Relaxed point defects in TlKAlInTe4 (P4/nbm)

Each is one defect in a periodic cell, named by the atoms that it adds and removes. Nearby atoms may have rearranged, and its site needn't be the most stable one. Unless it was free, the lattice is the bulk crystal's, which may come from another functional.

One Te vacancy (Al6In6K6Te23Tl6, charge +2), loosely relaxed in r2SCAN+rVV10:
47
Lattice="0 8.5447 7.1015 8.5447 0 7.1015 8.5447 8.5447 -7.1015" pbc="T T T"
K 8.617 8.476 -3.517
Te 7.117 5.838 -1.646
Te 11.47 7.145 -1.621
Te 10.092 11.381 -1.635
Tl 4.494 4.267 -0.038
Al 8.613 4.367 -0.016
Al 4.277 8.569 0.026
Tl 8.561 8.645 0.016
Al 8.611 12.876 0.05
Al 12.86 8.581 0.114
Tl 12.729 12.922 0.057
Te 7.138 2.861 1.615
Te 10.071 5.862 1.625
Te 7.106 11.376 1.64
Te 2.84 1.507 1.658
Te 5.714 7.046 1.651
Te 14.298 7.056 1.714
Te 11.335 10.037 1.7
Te 15.5 11.186 1.67
Te 10.043 14.342 1.701
K 4.311 4.286 3.542
In 8.63 4.374 3.472
K 8.557 8.571 3.539
K 12.812 4.314 3.554
In 4.294 8.552 3.552
In 12.812 8.551 3.578
In 8.521 12.842 3.567
K 12.729 12.867 3.582
In 16.509 12.239 3.971
Te 9.986 2.725 5.357
Te 7.083 5.75 5.424
Te 5.759 10.046 5.432
Te 14.314 10.081 5.418
Te 10.059 11.417 5.436
Te 5.788 1.517 5.494
Te 2.85 7.063 5.455
Te 11.367 7.094 5.494
Te 15.663 14.371 5.476
Al 7.73 3.439 6.403
Tl 8.593 8.81 7.041
Tl 0.152 8.455 7.127
Al 4.313 8.56 7.098
Tl 12.909 12.852 7.131
Te 5.793 7.043 8.733
Te 11.355 10.028 8.783
In 4.296 8.517 10.583
K 8.566 8.532 10.609

One Te vacancy (Al6In6K6Te23Tl6, charge -2), loosely relaxed in r2SCAN+rVV10:
47
Lattice="0 8.5447 7.1015 8.5447 0 7.1015 8.5447 8.5447 -7.1015" pbc="T T T"
K 8.414 8.714 -3.589
Te 9.958 11.47 -1.803
Te 7.076 5.788 -1.652
Te 11.339 7.024 -1.655
Tl 8.673 8.799 -0.084
Al 8.56 12.889 -0.1
Tl 4.113 4.173 0.019
Al 8.543 4.301 -0.007
Al 12.796 8.485 0.035
Tl 12.857 12.633 0.034
Te 10 5.772 1.649
Te 14.304 6.966 1.588
Te 7.106 11.354 1.613
Te 15.835 11.535 1.586
Te 2.781 1.401 1.688
Te 7.087 2.827 1.673
Te 5.657 6.951 1.68
Te 11.372 9.955 1.713
Te 9.998 14.316 1.662
K 8.494 8.525 3.493
K 13.001 12.679 3.548
K 4.272 12.782 3.531
In 8.525 12.847 3.533
K 4.293 4.24 3.601
In 8.564 4.313 3.592
In 12.699 8.202 3.633
In 4.233 8.445 3.585
In 12.833 17.042 3.575
Te 10.081 2.737 5.327
Te 9.99 11.35 5.433
Te 5.713 1.461 5.477
Te 7.131 5.8 5.471
Te 2.778 6.975 5.47
Te 14.15 9.88 5.503
Te 5.688 9.963 5.464
Te 15.56 14.386 5.514
Te 11.127 6.813 5.689
Tl 8.447 0.164 7.097
Al 12.7 8.406 7.139
Al 4.223 8.462 7.129
Tl 8.445 8.59 7.066
Tl 12.947 12.797 7.085
Al 9.015 4.555 7.179
Te 5.711 6.991 8.767
Te 11.285 9.906 8.811
In 8.901 5.003 10.282
K 8.504 8.567 10.674

One Te vacancy (Al6In6K6Te23Tl6, charge +1, atomic moments summing to 0.6 μB), relaxed in r2SCAN+rVV10:
47
Lattice="0 8.5447 7.1015 8.5447 0 7.1015 8.5447 8.5447 -7.1015" pbc="T T T"
K 8.622 8.515 -3.515
Te 7.13 5.84 -1.654
Te 11.43 7.106 -1.57
Te 10.144 11.378 -1.554
Tl 4.503 4.255 -0.05
Al 8.625 4.369 -0.025
Al 4.267 8.553 0.026
Tl 8.604 8.654 0.011
Al 12.861 8.583 0.102
Al 8.623 12.897 0.052
Te 2.8 1.535 1.585
Te 7.149 2.863 1.601
Te 10.091 5.866 1.603
Te 15.505 11.19 1.602
Te 7.115 11.387 1.647
Te 5.701 7.032 1.655
Te 14.298 7.074 1.728
Te 11.346 10.034 1.72
Te 10.058 14.361 1.719
In 4.239 0.022 3.498
K 4.295 4.251 3.541
K 12.814 4.306 3.54
In 8.682 4.356 3.466
K 8.554 8.551 3.531
In 4.273 8.535 3.552
In 12.809 8.556 3.598
In 8.547 12.841 3.566
K 12.777 12.883 3.576
In 16.516 12.21 3.997
Te 10.017 2.731 5.38
Te 7.049 5.719 5.367
Te 5.752 10.041 5.412
Te 10.072 11.404 5.44
Te 5.782 1.523 5.471
Te 2.836 7.051 5.458
Te 11.344 7.078 5.494
Te 14.311 10.062 5.452
Te 15.66 14.397 5.524
Al 7.721 3.424 6.372
Tl 8.548 8.79 7.041
Tl 4.244 4.371 7.14
Tl 0.12 8.474 7.144
Al 4.302 8.563 7.098
Tl 12.917 12.885 7.123
Te 5.772 7.071 8.732
Te 11.335 10.009 8.78
K 8.533 8.55 10.638

One Te vacancy (Al6In6K6Te23Tl6, charge -1, atomic moments summing to 0.4 μB), relaxed in r2SCAN+rVV10:
47
Lattice="0 8.5447 7.1015 8.5447 0 7.1015 8.5447 8.5447 -7.1015" pbc="T T T"
K 8.508 8.638 -3.565
Te 7.079 5.783 -1.652
Te 10.005 11.386 -1.733
Te 11.343 7.026 -1.642
Tl 8.627 8.724 -0.055
Al 8.562 12.855 -0.11
Tl 4.297 4.165 -0.011
Al 8.562 4.315 -0.002
Al 12.787 8.5 0.037
Tl 16.953 8.595 0.001
Tl 12.833 12.665 0.025
Te 7.097 11.354 1.615
Te 9.982 14.318 1.641
Te 2.791 1.425 1.677
Te 7.101 2.834 1.673
Te 10.006 5.782 1.662
Te 5.654 6.969 1.666
Te 14.247 7.023 1.696
Te 11.324 9.967 1.713
Te 15.688 11.395 1.693
K 8.468 8.533 3.507
In 8.526 12.848 3.524
K 12.897 12.759 3.542
K 4.291 4.236 3.597
In 8.571 4.322 3.597
In 12.754 8.446 3.614
In 4.224 8.458 3.575
In 12.828 17.056 3.575
Te 10.033 2.76 5.398
Te 10.001 11.37 5.429
Te 15.618 14.302 5.406
Te 5.713 1.452 5.488
Te 7.109 5.784 5.489
Te 2.783 6.99 5.47
Te 11.261 6.985 5.528
Te 5.69 9.977 5.452
Te 14.221 9.956 5.487
Al 4.233 8.48 7.128
Al 12.752 8.482 7.128
Tl 8.475 8.666 7.063
Tl 12.974 12.847 7.072
Al 8.675 4.309 7.188
Te 5.716 7.01 8.766
Te 11.297 9.943 8.803
In 9.002 4.798 10.275
K 12.793 12.768 10.624
K 8.52 8.524 10.667

One Al vacancy (Al5In6K6Te24Tl6, charge -3), relaxed in r2SCAN+rVV10:
47
Lattice="0 8.5447 7.1015 8.5447 0 7.1015 8.5447 8.5447 -7.1015" pbc="T T T"
K 8.491 8.546 -3.582
Te 10.025 11.408 -1.74
Te 7.092 5.759 -1.631
Te 11.346 7.032 -1.64
Al 8.609 12.889 -0.082
Tl 3.865 4.214 0.029
Al 12.796 8.515 0.026
Tl 8.534 8.584 -0.021
Al 8.517 4.25 0.067
Te 14.242 6.987 1.64
Te 5.727 7.078 1.612
Te 7.142 11.396 1.61
Te 10.025 14.339 1.646
Te 2.797 1.448 1.742
Te 7.088 2.799 1.725
Te 9.969 5.733 1.695
Te 11.304 9.971 1.666
Te 15.508 11.216 1.8
K 4.289 4.355 3.54
In 12.803 8.493 3.532
K 12.819 12.758 3.524
In 8.58 12.881 3.547
In 4.271 8.524 3.565
K 8.479 8.583 3.562
K 4.31 12.76 3.577
In 12.832 17.056 3.592
In 8.526 4.268 3.756
Te 10.174 2.672 5.25
Te 6.953 5.922 5.269
Te 11.323 7.025 5.411
Te 14.244 9.981 5.43
Te 9.986 11.357 5.445
Te 15.681 14.335 5.38
Te 5.722 1.46 5.474
Te 2.845 7.065 5.502
Te 5.724 10.025 5.49
Tl 8.58 0.455 7.07
Tl 4.712 4.281 7.083
Tl 8.489 8.2 7.112
Al 4.271 8.54 7.14
Al 12.782 8.511 7.082
Tl 12.828 12.765 7.103
Te 11.387 10.012 8.73
Te 5.732 7.033 8.807
Te 10.134 5.921 8.889
In 8.547 4.304 10.434
K 8.622 8.568 10.647

One Al vacancy (Al5In6K6Te24Tl6, charge -2, atomic moments summing to 0.6 μB), relaxed in r2SCAN+rVV10:
47
Lattice="0 8.5447 7.1015 8.5447 0 7.1015 8.5447 8.5447 -7.1015" pbc="T T T"
K 8.493 8.535 -3.577
Te 10.031 11.396 -1.724
Te 7.09 5.766 -1.626
Te 11.338 7.026 -1.646
Al 8.602 12.876 -0.061
Tl 4.013 4.193 0.015
Al 12.796 8.516 0.01
Tl 8.535 8.582 -0.015
Al 8.531 4.275 0.064
Te 14.249 7.004 1.633
Te 7.132 11.384 1.625
Te 10.022 14.335 1.646
Te 2.79 1.444 1.706
Te 7.104 2.824 1.747
Te 9.987 5.753 1.694
Te 5.692 7.04 1.658
Te 11.324 9.982 1.66
Te 15.493 11.196 1.798
In 12.82 8.507 3.539
K 8.513 8.581 3.543
K 12.813 12.765 3.533
In 8.571 12.88 3.549
K 4.278 4.316 3.552
In 4.298 8.564 3.58
K 4.309 12.792 3.553
In 12.812 17.033 3.563
In 8.574 4.295 3.753
Te 10.198 2.687 5.274
Te 5.718 1.449 5.436
Te 7.045 5.934 5.354
Te 11.334 7.031 5.419
Te 15.675 14.339 5.4
Te 2.853 7.047 5.455
Te 5.74 10.046 5.505
Te 14.241 9.984 5.464
Te 9.993 11.368 5.452
Tl 8.56 0.43 7.063
Tl 4.672 4.25 7.087
Al 4.266 8.533 7.122
Tl 8.471 8.462 7.109
Al 12.779 8.505 7.1
Tl 12.844 12.78 7.102
Te 9.929 5.76 8.685
Te 5.738 7.033 8.772
Te 11.361 9.99 8.762
In 8.487 4.247 10.513
K 8.606 8.537 10.66

One Tl vacancy (Al6In6K6Te24Tl5, charge -1), relaxed in r2SCAN+rVV10:
47
Lattice="0 8.5447 7.1015 8.5447 0 7.1015 8.5447 8.5447 -7.1015" pbc="T T T"
K 8.522 8.557 -3.894
Te 7.116 5.783 -1.686
Te 11.342 7.05 -1.693
Te 9.996 11.359 -1.711
Tl 8.541 8.597 -0.111
Tl 4.282 4.216 0.01
Al 8.561 4.299 -0.013
Al 12.793 8.512 -0.009
Al 8.561 12.835 -0.02
Tl 12.837 12.773 0.007
Te 2.812 1.481 1.628
Te 10.005 5.797 1.632
Te 5.731 7.032 1.636
Te 14.243 7.012 1.628
Te 7.101 11.335 1.643
Te 15.623 11.378 1.609
Te 10.021 14.293 1.631
Te 7.124 2.816 1.672
Te 11.332 9.983 1.669
In 4.263 0.041 3.547
In 12.802 8.479 3.539
K 8.536 8.565 3.544
In 8.578 12.828 3.528
K 12.825 12.793 3.545
In 17.018 12.852 3.544
K 4.295 4.257 3.551
In 8.591 4.317 3.559
In 4.289 8.489 3.564
K 4.283 12.802 3.552
Te 7.111 5.804 5.44
Te 5.735 10.009 5.449
Te 14.261 9.987 5.425
Te 10.022 11.354 5.438
Te 5.698 1.484 5.477
Te 10.042 2.846 5.453
Te 2.84 7.028 5.461
Te 11.34 7.044 5.465
Te 15.609 14.319 5.484
Al 8.569 4.311 7.1
Al 4.262 8.522 7.111
Al 12.796 8.53 7.111
Tl 12.865 12.791 7.098
Tl 8.503 8.569 7.186
Te 9.995 5.79 8.79
Te 5.723 7.05 8.784
Te 11.343 9.983 8.802
K 8.549 8.572 10.996

One In vacancy (Al6In5K6Te24Tl6, charge -3), relaxed in r2SCAN+rVV10:
47
Lattice="0 8.5447 7.1015 8.5447 0 7.1015 8.5447 8.5447 -7.1015" pbc="T T T"
K 8.528 8.751 -3.575
Te 7.141 5.832 -1.662
Te 11.387 7.066 -1.649
Te 10.018 11.318 -1.649
Al 8.574 12.849 -0.159
Tl 4.078 4.312 0.031
Al 8.578 4.309 -0.017
Al 12.838 8.557 0.01
Tl 16.907 8.555 -0.019
Tl 8.699 8.797 -0.032
Tl 12.796 12.624 0.003
Al 4.223 8.493 0.052
Te 2.784 1.444 1.634
Te 7.105 2.81 1.622
Te 15.58 11.29 1.593
Te 10.007 14.336 1.617
Te 10.009 5.768 1.682
Te 5.69 6.986 1.677
Te 14.289 7.066 1.685
Te 11.375 9.999 1.719
Te 7.125 11.378 1.665
K 8.496 8.564 3.544
K 4.284 12.781 3.548
K 13.027 12.783 3.533
In 8.584 12.891 3.524
K 4.085 4.24 3.564
In 8.531 4.277 3.558
In 4.238 8.479 3.567
In 12.836 8.513 3.595
Te 5.735 1.48 5.415
Te 9.983 2.792 5.423
Te 7.07 5.747 5.438
Te 11.34 7.039 5.445
Te 5.702 9.998 5.432
Te 10.058 11.409 5.412
Te 15.602 14.3 5.445
Te 2.792 7.016 5.455
Te 14.254 9.985 5.546
Tl 8.607 8.38 7.115
Al 4.239 8.509 7.092
Tl 13.073 12.929 7.08
Al 8.512 4.247 7.213
Te 9.993 5.756 8.701
Te 5.705 7.021 8.715
Te 11.309 9.975 8.803
In 4.298 8.546 10.626
K 8.524 8.363 10.666

One In vacancy (Al6In5K6Te24Tl6, charge -2, atomic moments summing to 0.6 μB), loosely relaxed in r2SCAN+rVV10:
47
Lattice="0 8.5447 7.1015 8.5447 0 7.1015 8.5447 8.5447 -7.1015" pbc="T T T"
K 8.532 8.749 -3.561
Te 7.133 5.834 -1.654
Te 11.365 7.072 -1.652
Te 10.005 11.401 -1.648
Al 8.565 12.874 -0.088
Tl 4.182 4.223 0.01
Al 8.578 4.313 -0.023
Al 12.823 8.534 0.018
Tl 16.957 8.583 -0.005
Tl 8.684 8.825 -0.038
Tl 12.758 12.662 0.012
Al 4.24 8.497 0.053
Te 7.097 2.796 1.602
Te 15.664 11.428 1.632
Te 2.8 1.448 1.659
Te 10.01 5.785 1.661
Te 5.694 6.982 1.673
Te 14.29 7.051 1.68
Te 11.374 9.984 1.727
Te 7.121 11.378 1.683
Te 10.01 14.347 1.659
In 8.533 4.279 3.509
K 8.517 8.557 3.529
K 4.28 12.792 3.541
K 4.126 4.238 3.559
In 4.241 8.467 3.57
In 12.823 8.477 3.612
K 12.988 12.797 3.553
In 8.577 12.882 3.551
Te 5.742 1.467 5.447
Te 9.989 2.764 5.358
Te 7.054 5.757 5.377
Te 5.71 9.987 5.436
Te 10.048 11.386 5.424
Te 2.792 7.013 5.475
Te 11.315 7.004 5.522
Te 14.255 9.987 5.531
Te 15.589 14.308 5.495
Al 8.515 4.244 7.048
Al 4.246 8.507 7.108
Tl 8.52 8.459 7.101
Tl 13.023 12.887 7.094
Te 9.985 5.693 8.616
Te 5.716 7.014 8.731
Te 11.308 9.955 8.804
In 4.302 8.528 10.642
K 8.53 8.341 10.653

One interstitial Te atom (Al6In6K6Te25Tl6, charge -2), relaxed in r2SCAN+rVV10:
49
Lattice="0 8.5447 7.1015 8.5447 0 7.1015 8.5447 8.5447 -7.1015" pbc="T T T"
In 8.558 12.73 -3.559
K 8.601 8.576 -3.548
In 12.592 8.561 -3.499
Te 7.115 5.909 -1.801
Te 10.04 11.297 -1.625
Te 11.269 6.974 -1.519
Al 8.744 4.646 -0.151
Tl 4.178 4.18 -0.013
Tl 8.483 8.613 -0.013
Tl 12.901 12.643 -0.023
Al 8.55 12.807 -0.021
Al 12.732 8.483 0.09
Tl 16.972 8.492 0.075
Te 2.654 1.439 1.52
Te 10.217 6.031 1.528
Te 10.009 14.314 1.602
Te 7.051 3.831 1.675
Te 14.268 7.037 1.725
Te 5.613 7.148 1.653
Te 11.253 10.021 1.694
Te 15.594 11.245 1.683
Te 7.085 11.337 1.655
In 8.585 12.84 3.51
K 4.208 4.176 3.582
In 9.106 4.346 3.642
K 8.464 8.476 3.553
In 12.754 8.546 3.56
In 4.135 8.606 3.564
K 12.716 12.719 3.598
K 4.306 12.752 3.565
Te 7.111 5.597 5.429
Te 11.413 6.971 5.444
Te 5.736 9.983 5.395
Te 15.6 14.23 5.427
Te 2.959 6.972 5.525
Te 14.21 10.047 5.457
Te 9.986 11.391 5.488
Te 5.689 1.357 5.59
Te 10.103 2.552 5.67
Tl 8.616 8.353 6.965
Al 8.524 4.149 7.086
Al 12.72 8.589 7.109
Tl 12.812 12.831 7.136
Al 4.43 8.534 7.229
Te 9.995 5.679 8.707
Te 11.177 10.053 8.727
Te 5.544 6.729 8.881
Te 6.611 9.647 8.974
K 8.837 8.255 10.883

One interstitial Te atom (Al6In6K6Te25Tl6, charge -1, atomic moments summing to 0.5 μB), relaxed in r2SCAN+rVV10:
49
Lattice="0 8.5447 7.1015 8.5447 0 7.1015 8.5447 8.5447 -7.1015" pbc="T T T"
In 8.518 12.756 -3.557
In 12.672 8.487 -3.512
K 8.569 8.564 -3.543
Te 7.115 5.899 -1.762
Te 10.005 11.305 -1.649
Te 11.267 6.961 -1.549
Al 8.763 4.63 -0.137
Tl 4.163 4.164 -0.002
Tl 8.468 8.622 -0.005
Tl 12.807 12.605 -0.004
Al 8.537 12.809 -0.021
Al 12.717 8.468 0.08
Tl 16.998 8.499 0.059
Te 2.686 1.389 1.584
Te 10.216 5.996 1.598
Te 5.645 7.126 1.636
Te 10 14.306 1.602
Te 7.068 3.772 1.687
Te 14.28 7.025 1.691
Te 11.266 9.995 1.716
Te 7.083 11.337 1.661
Te 15.594 11.253 1.668
In 8.558 12.858 3.516
K 4.207 4.188 3.591
K 8.469 8.527 3.558
In 12.815 8.537 3.553
In 4.18 8.564 3.554
K 12.721 12.708 3.603
K 4.33 12.75 3.565
In 8.963 4.489 3.692
Te 11.442 6.98 5.425
Te 5.722 9.982 5.392
Te 15.591 14.252 5.432
Te 7.085 5.682 5.49
Te 2.941 6.971 5.509
Te 14.232 10.051 5.458
Te 9.994 11.404 5.467
Te 5.65 1.355 5.559
Te 10.057 2.665 5.553
Tl 8.707 8.399 6.965
Al 8.518 4.182 7.109
Al 12.746 8.583 7.104
Tl 12.831 12.804 7.135
Al 4.41 8.524 7.2
Te 9.998 5.681 8.732
Te 11.217 10.026 8.745
Te 5.522 6.697 8.848
Te 6.628 9.597 8.946
K 8.853 8.272 10.882

One interstitial K atom (Al6In6K7Te24Tl6, charge +1), relaxed in r2SCAN+rVV10:
49
Lattice="0 8.5447 7.1015 8.5447 0 7.1015 8.5447 8.5447 -7.1015" pbc="T T T"
K 8.509 8.598 -3.588
In 12.614 8.493 -3.494
Te 7.066 5.932 -1.786
Te 9.991 11.383 -1.685
Te 11.208 6.97 -1.639
Al 8.636 4.549 -0.176
Tl 4.264 4.32 -0.119
Al 8.507 12.865 -0.056
Tl 16.903 8.518 -0.049
Tl 8.415 8.661 -0.025
Al 12.543 8.422 0.128
Tl 12.702 12.723 0.105
Te 7.019 3.205 1.382
Te 2.808 1.49 1.638
Te 10.055 5.905 1.609
Te 5.696 7.03 1.616
Te 15.528 11.216 1.588
Te 7.042 11.396 1.617
Te 9.946 14.383 1.584
Te 14.187 7.026 1.656
Te 11.185 9.99 1.758
In 8.541 4.458 3.447
In 17.018 12.67 3.45
K 4.274 4.251 3.528
K 8.481 8.587 3.549
K 12.765 12.81 3.542
In 8.51 12.895 3.488
In 4.436 8.541 3.618
In 12.776 8.549 3.573
Te 9.909 2.698 5.225
Te 15.611 14.299 5.322
Te 7.049 5.747 5.441
Te 11.288 7.069 5.445
Te 10 11.435 5.389
Te 14.195 10.048 5.472
Te 5.834 10.101 5.476
Te 5.334 1.499 5.649
Te 3.206 6.972 5.652
Al 8.429 4.074 6.939
Al 12.744 8.53 7.124
Tl 8.572 8.553 7.095
Tl 12.773 12.761 7.098
Al 4.455 8.637 7.224
Te 10.012 5.421 8.532
Te 5.778 7.082 8.917
Te 11.303 9.933 8.872
K 7.488 9.538 10.569
K 12.793 12.808 10.623
K 9.49 7.574 10.737

One interstitial Al atom (Al7In6K6Te24Tl6, charge +3), relaxed in r2SCAN+rVV10:
49
Lattice="0 8.5447 7.1015 8.5447 0 7.1015 8.5447 8.5447 -7.1015" pbc="T T T"
K 8.51 8.537 -3.508
In 12.719 8.651 -3.468
Te 11.356 7.021 -1.657
Te 10.006 11.377 -1.662
Te 7.08 5.776 -1.643
Al 8.603 4.334 -0.048
Al 12.772 8.498 0.041
Tl 8.609 8.627 -0.015
Al 8.553 12.858 0.011
Tl 4.237 4.255 0.075
Al 4.507 8.542 0.066
Tl 16.889 8.533 0.08
Tl 12.732 12.627 0.05
Te 10.029 5.78 1.645
Te 7.091 11.345 1.65
Te 2.658 1.516 1.738
Te 7.094 2.891 1.686
Te 5.843 6.93 1.685
Te 14.236 7.031 1.71
Te 11.298 9.991 1.692
Te 15.577 11.381 1.69
Te 9.993 14.337 1.687
In 4.175 8.145 3.531
K 4.313 12.826 3.528
K 4.295 4.209 3.635
K 8.488 8.604 3.553
In 12.887 8.661 3.556
In 8.521 12.829 3.55
K 12.776 12.8 3.585
In 17.009 12.841 3.606
In 8.745 4.41 3.675
Te 5.499 9.979 5.448
Te 5.716 1.475 5.515
Te 10.04 2.801 5.506
Te 7.127 5.806 5.476
Te 2.661 6.9 5.492
Te 11.517 7.051 5.523
Te 14.352 10.075 5.476
Te 10.009 11.337 5.45
Te 15.597 14.357 5.487
Al 8.526 4.27 7.143
Tl 9.409 8.37 7.061
Al 3.872 8.525 7.12
Tl 12.915 12.831 7.103
Al 6.9 9.162 7.491
Te 5.659 7.171 8.702
Te 10.002 5.753 8.802
Te 11.463 9.935 8.829
K 8.559 8.582 10.754

One interstitial Al atom (Al7In6K6Te24Tl6, charge +2, atomic moments summing to 0.6 μB), relaxed in r2SCAN+rVV10:
49
Lattice="0 8.5447 7.1015 8.5447 0 7.1015 8.5447 8.5447 -7.1015" pbc="T T T"
K 8.509 8.528 -3.511
In 12.681 8.661 -3.47
Te 7.099 5.749 -1.63
Te 11.345 7.028 -1.645
Te 10.014 11.354 -1.637
Al 4.495 8.531 0.045
Al 12.778 8.503 0.041
Tl 8.598 8.592 0.01
Al 8.546 12.851 0.011
Tl 4.266 4.25 0.072
Tl 16.904 8.542 0.054
Tl 12.736 12.654 0.051
Te 10.041 5.781 1.647
Te 2.641 1.524 1.727
Te 7.124 2.87 1.734
Te 5.82 6.956 1.712
Te 14.265 7.031 1.676
Te 11.312 9.986 1.706
Te 7.093 11.345 1.658
Te 15.576 11.387 1.682
Te 10.001 14.335 1.671
In 4.095 8.201 3.514
In 12.926 8.641 3.548
K 4.315 12.828 3.535
K 4.322 4.228 3.63
K 8.485 8.601 3.595
In 8.554 12.815 3.559
K 12.781 12.799 3.588
In 17.033 12.808 3.611
In 8.672 4.447 3.679
Te 5.424 9.969 5.397
Te 5.703 1.481 5.502
Te 10.035 2.845 5.498
Te 7.11 5.864 5.54
Te 2.634 6.882 5.503
Te 11.588 7.017 5.456
Te 14.375 10.071 5.477
Te 10.02 11.319 5.461
Te 15.602 14.342 5.469
Tl 9.437 8.343 7.08
Al 3.859 8.517 7.111
Al 8.608 12.849 7.086
Tl 12.909 12.821 7.106
Al 8.533 4.298 7.15
Al 6.885 9.139 7.438
Te 5.601 7.172 8.732
Te 10.024 5.725 8.848
Te 11.492 10.005 8.769
K 8.562 8.602 10.72

One interstitial Tl atom (Al6In6K6Te24Tl7, charge +3), loosely relaxed in r2SCAN+rVV10:
49
Lattice="0 8.5447 7.1015 8.5447 0 7.1015 8.5447 8.5447 -7.1015" pbc="T T T"
K 8.517 8.542 -3.509
In 12.71 8.6 -3.483
Te 9.976 11.374 -1.656
Te 7.093 5.809 -1.626
Te 11.322 7.035 -1.621
Al 8.618 4.404 0.012
Al 12.757 8.523 0.038
Tl 8.605 8.633 -0.005
Tl 12.706 12.656 0.047
Al 8.525 12.865 0.016
Tl 4.278 4.208 0.092
Al 4.575 8.553 0.055
Tl 16.89 8.56 0.061
Te 2.642 1.495 1.749
Te 10.091 5.865 1.664
Te 5.84 6.933 1.698
Te 14.248 7.064 1.694
Te 11.289 10.025 1.696
Te 7.081 11.356 1.669
Te 15.539 11.359 1.668
Te 9.962 14.348 1.683
Te 7.103 3.063 1.794
In 4.133 8.118 3.526
In 12.95 8.748 3.516
K 4.353 12.821 3.495
K 8.469 8.645 3.573
In 8.525 12.836 3.576
K 12.721 12.819 3.596
In 16.92 12.791 3.633
K 4.289 4.181 3.658
In 8.783 4.478 3.681
Te 11.718 6.985 5.436
Te 5.293 9.997 5.395
Te 5.693 1.472 5.492
Te 10.051 2.818 5.493
Te 7.159 5.848 5.509
Te 2.599 6.867 5.467
Te 14.377 10.131 5.482
Te 9.966 11.343 5.497
Te 15.565 14.365 5.488
Al 8.518 4.235 7.137
Tl 9.685 8.077 7.092
Al 3.83 8.463 7.136
Tl 12.886 12.865 7.099
Tl 7.139 9.148 7.377
Te 5.522 7.047 8.73
Te 10.018 5.653 8.839
Te 11.455 9.913 8.795
K 8.514 8.587 10.735

One interstitial Tl atom (Al6In6K6Te24Tl7, charge +1), relaxed in r2SCAN+rVV10:
49
Lattice="0 8.5447 7.1015 8.5447 0 7.1015 8.5447 8.5447 -7.1015" pbc="T T T"
K 8.471 8.5 -3.632
In 12.495 8.469 -3.641
Te 9.984 11.303 -1.759
Te 7.106 5.728 -1.652
Te 11.246 6.938 -1.671
Al 12.719 8.45 -0.061
Al 4.476 8.479 -0.11
Tl 8.563 8.535 -0.052
Tl 16.853 8.511 -0.123
Tl 12.668 12.586 -0.1
Tl 4.498 4.269 0.049
Al 8.536 12.714 -0.026
Te 15.547 11.412 1.546
Te 2.621 1.502 1.595
Te 10.055 5.816 1.634
Te 5.854 6.996 1.62
Te 14.245 7.03 1.591
Te 11.313 9.969 1.617
Te 7.07 11.264 1.632
Te 9.915 14.274 1.577
Te 7.216 2.837 1.782
K 4.266 4.256 3.509
In 4.411 8.479 3.486
In 12.847 8.558 3.51
K 12.723 12.712 3.522
K 4.325 12.848 3.518
In 8.512 12.783 3.512
In 17.009 12.767 3.525
In 8.565 4.536 3.637
K 8.578 8.593 3.553
Te 5.579 1.37 5.309
Te 2.739 7.053 5.302
Te 14.395 10.021 5.347
Te 11.439 7.084 5.433
Te 10.018 11.344 5.415
Te 6.991 5.969 5.461
Te 5.666 10.042 5.477
Te 15.492 14.155 5.488
Te 10.161 3.392 5.688
Al 4.032 8.611 6.981
Tl 8.662 8.695 7.13
Tl 12.851 12.741 7.07
Al 8.613 12.834 7.122
Al 8.414 4.574 7.199
Te 5.199 6.827 8.56
Te 11.632 10.025 8.583
Te 9.916 5.912 8.897
Tl 7.394 7.726 10.311
K 9.62 9.58 10.931

One interstitial Tl atom (Al6In6K6Te24Tl7, charge +2, atomic moments summing to 0.7 μB), relaxed in r2SCAN+rVV10:
49
Lattice="0 8.5447 7.1015 8.5447 0 7.1015 8.5447 8.5447 -7.1015" pbc="T T T"
K 8.521 8.524 -3.512
In 12.682 8.573 -3.497
Te 7.115 5.797 -1.6
Te 11.31 7.032 -1.602
Te 9.975 11.346 -1.626
Al 12.768 8.526 0.031
Al 4.576 8.556 0.026
Tl 8.603 8.611 0.029
Tl 16.915 8.586 0.016
Tl 12.704 12.677 0.045
Al 8.516 12.854 0.023
Tl 4.291 4.197 0.091
Al 8.616 4.395 0.069
Te 2.629 1.479 1.734
Te 10.105 5.876 1.698
Te 5.823 6.96 1.714
Te 14.295 7.071 1.654
Te 11.309 10.017 1.708
Te 7.081 11.353 1.689
Te 15.529 11.35 1.657
Te 9.96 14.326 1.685
Te 7.092 3.108 1.864
In 4.082 8.182 3.499
In 13.015 8.745 3.498
K 4.353 12.811 3.486
K 8.462 8.654 3.624
In 16.925 12.741 3.642
In 8.535 12.83 3.6
K 12.711 12.814 3.598
K 4.273 4.203 3.656
In 8.719 4.536 3.704
Te 2.582 6.871 5.448
Te 11.838 6.963 5.363
Te 5.21 10.013 5.359
Te 5.672 1.47 5.46
Te 10.022 2.86 5.488
Te 14.41 10.147 5.479
Te 9.965 11.342 5.527
Te 15.573 14.35 5.474
Te 7.129 5.897 5.569
Tl 9.715 7.98 7.053
Al 3.845 8.447 7.123
Tl 12.891 12.859 7.102
Al 8.518 4.259 7.159
Tl 7.163 9.167 7.33
Te 11.469 9.956 8.734
Te 5.467 7.012 8.752
Te 10.042 5.587 8.903
K 8.498 8.609 10.665
